Relaxed structures: P21/c MoO2(10-1) on Cmce BaSiN2(010)

3 cells of MoO2(10-1) on 2 of BaSiN2(010), with [101] along [100]; the film is strained by +3.8% and +0.5% in the plane and −3.1% along its normal. The learned potential PET-MAD placed the film on the substrate, for up to three pairs of terminations. DFT then relaxed up to 6 Å on each side of the interface, with the rest of the substrate held and the rest of the film rigid, and the same atoms of each slab alone.

The strained slab of P21/c MoO2(10-1) alone (30 Mo and 60 O atoms), relaxed in r2SCAN+rVV10:
90
Lattice="5.5994 0 0 0 15.1482 0 0 0 25.6" pbc="T T F"
O 1.354 0.627 6.895
O 4.243 0.714 6.87
O 1.354 5.677 6.895
O 4.243 5.763 6.87
O 1.354 10.726 6.895
O 4.243 10.813 6.87
Mo 2.811 0.948 8.123
Mo 2.811 5.997 8.123
Mo 2.811 11.047 8.123
Mo 5.586 0.898 8.252
Mo 5.586 5.947 8.252
Mo 5.586 10.996 8.252
O 1.415 2.114 8.939
O 1.415 7.164 8.939
O 1.415 12.213 8.939
O 4.181 2.135 8.974
O 4.181 7.184 8.974
O 4.181 12.234 8.974
O 2.814 4.587 9.301
O 2.814 9.637 9.301
O 2.814 14.686 9.301
O 5.581 4.472 9.413
O 5.581 9.522 9.413
O 5.581 14.571 9.413
Mo 1.564 3.48 10.436
Mo 1.564 8.529 10.436
Mo 1.564 13.579 10.436
Mo 4.022 3.512 10.523
Mo 4.022 8.562 10.523
Mo 4.022 13.611 10.523
O 0.009 2.495 11.395
O 0.009 7.545 11.395
O 0.009 12.594 11.395
O 2.761 2.373 11.55
O 2.761 7.423 11.55
O 2.761 12.472 11.55
O 1.39 4.914 11.685
O 1.39 9.964 11.685
O 1.39 15.013 11.685
O 4.112 5.018 11.803
O 4.112 10.067 11.803
O 4.112 15.117 11.803
Mo 0.107 0.994 12.719
Mo 0.107 6.043 12.719
Mo 0.107 11.092 12.719
Mo 2.58 0.91 12.879
Mo 2.58 5.96 12.879
Mo 2.58 11.009 12.879
O 4.175 1.916 13.799
O 4.175 6.966 13.799
O 4.175 12.015 13.799
O 1.303 2.002 13.956
O 5.557 4.564 14.037
O 1.303 7.052 13.956
O 5.557 9.613 14.037
O 1.303 12.101 13.956
O 5.557 14.662 14.037
O 2.674 4.433 14.182
O 2.674 9.483 14.182
O 2.674 14.532 14.182
Mo 4.26 3.436 15.053
Mo 4.26 8.485 15.053
Mo 4.26 13.535 15.053
Mo 1.146 3.489 15.171
Mo 1.146 8.539 15.171
Mo 1.146 13.588 15.171
O 2.752 2.488 16.188
O 2.752 7.538 16.188
O 2.752 12.587 16.188
O 5.454 2.431 16.322
O 5.454 7.481 16.322
O 5.454 12.53 16.322
O 4.108 4.876 16.478
O 4.108 9.925 16.478
O 4.108 14.975 16.478
O 1.269 4.929 16.612
O 1.269 9.979 16.612
O 1.269 15.028 16.612
Mo 2.761 1.029 17.359
Mo 2.761 6.079 17.359
Mo 2.761 11.128 17.359
Mo 5.375 0.981 17.49
Mo 5.375 6.03 17.49
Mo 5.375 11.08 17.49
O 1.311 1.44 18.558
O 1.311 6.49 18.558
O 1.311 11.539 18.558
O 4.011 1.02 18.808
O 4.011 6.069 18.808
O 4.011 11.119 18.808
